Relaxed surfaces of Ba2TiHfO6 (Fm-3m)

Miller indices refer to the conventional cell with roughly a = 8.2 Å. A slab's termination, or an adsorbate's site, needn't be the most stable one. Unless it was free, the lattice is the bulk crystal's, which may come from another functional.

A (100) slab (12 Ba, 6 Hf, 36 O and 6 Ti atoms), relaxed in r2SCAN:
60
Lattice="5.773 0 0 0 11.546 0 0 0 28.1502" pbc="T T F"
O 0 0.236 7.903
O 2.886 2.668 7.993
Ba 0 2.786 8.038
Ba 2.886 0.033 8.053
Ti 2.886 2.957 9.761
O 1.404 4.301 9.832
O 4.369 4.301 9.832
O 1.557 10.041 9.887
O 4.216 10.041 9.887
Hf 0 11.436 9.85
O 1.474 1.458 9.998
O 4.299 1.458 9.998
O 1.489 7.261 10.048
O 4.284 7.261 10.048
Hf 0 5.839 10.109
Ti 2.886 8.601 10.208
Ba 0 2.793 11.934
Ba 2.886 0.055 11.987
O 2.886 2.99 11.982
O 0 5.713 12.049
Ba 2.886 5.724 11.996
O 2.886 8.691 12.005
Ba 0 8.722 12.058
O 0 11.473 12.087
O 1.412 1.422 14.037
O 4.361 1.422 14.037
Hf 2.886 2.889 13.969
O 1.396 7.158 14.024
O 4.377 7.158 14.024
Ti 0 0 14.075
O 1.396 4.388 14.126
O 4.377 4.388 14.126
Ti 0 5.773 14.075
O 1.412 10.124 14.113
O 4.361 10.124 14.113
Hf 2.886 8.657 14.181
O 0 0.073 16.064
Ba 0 2.824 16.093
O 2.886 2.855 16.145
O 0 5.833 16.101
Ba 2.886 5.822 16.155
O 2.886 8.556 16.168
Ba 0 8.753 16.216
Ba 2.886 11.491 16.164
Ti 2.886 2.945 17.943
Hf 0 5.707 18.041
O 1.489 4.285 18.102
O 4.284 4.285 18.102
O 1.474 10.088 18.152
O 4.299 10.088 18.152
Hf 0 0.11 18.3
O 1.557 1.505 18.263
O 4.216 1.505 18.263
O 1.404 7.245 18.318
O 4.369 7.245 18.318
Ti 2.886 8.589 18.389
Ba 0 8.76 20.112
Ba 2.886 11.513 20.097
O 2.886 8.878 20.158
O 0 11.31 20.248
